Relaxed point defects in Ca2Pd3Ge (R-3m)

Each is one defect in a periodic cell, named by the atoms that it adds and removes. Nearby atoms may have rearranged, and its site needn't be the most stable one. Unless it was free, the lattice is the bulk crystal's, which may come from another functional.

One Pd vacancy (Ca16Ge8Pd23), relaxed in r2SCAN:
47
Lattice="-5.6141 3.2413 8.212 -5.6141 -3.2413 -8.212 0 -6.4826 8.212" pbc="T T T"
Pd -4.21 -2.445 -6.14
Ge -5.605 -6.464 -4.103
Ca -5.664 -3.217 -3.643
Pd -7.013 -5.667 -2.065
Pd -4.205 -0.845 -2.09
Pd -4.205 -5.638 -2.016
Pd -7.013 -0.816 -2.041
Ca -5.664 -3.266 -0.463
Ge -5.605 -0.018 -0.003
Ca -2.807 -1.675 0.368
Ca -5.612 -6.498 0.475
Ca -8.421 -1.622 0.527
Pd -4.21 -4.038 2.035
Pd -1.404 -4.038 2.035
Pd -2.807 -6.483 2.053
Pd -9.82 -4.048 2.069
Pd -7.022 -4.048 2.069
Pd -5.614 -1.621 2.053
Pd 0 -1.621 2.053
Pd -7.018 0.796 2.071
Ca -5.612 -6.467 3.631
Ca -2.807 -1.619 3.579
Ca -8.421 -1.566 3.738
Ge -8.421 -8.091 4.107
Ge -2.807 -8.057 4.1
Ge -5.623 -3.223 4.109
Ca -8.421 -4.851 4.588
Ca -2.807 -4.844 4.56
Ca -5.564 0.025 4.569
Pd -4.215 -2.426 6.147
Pd -7.024 2.397 6.122
Pd -5.614 -4.862 6.159
Pd 0 -4.862 6.159
Pd -7.024 -2.397 6.196
Pd -2.807 0 6.159
Pd -4.215 2.426 6.171
Ca -2.807 -4.873 7.73
Ca -5.564 -0.025 7.749
Ca -8.421 -4.88 7.758
Ge -8.421 -1.667 8.218
Ge -2.807 -1.632 8.211
Ge -5.623 3.223 8.209
Ca -5.616 -3.256 8.687
Pd -4.206 -5.675 10.249
Pd -1.408 -5.675 10.249
Pd -2.807 -3.241 10.265
Ca -5.616 -3.226 11.843
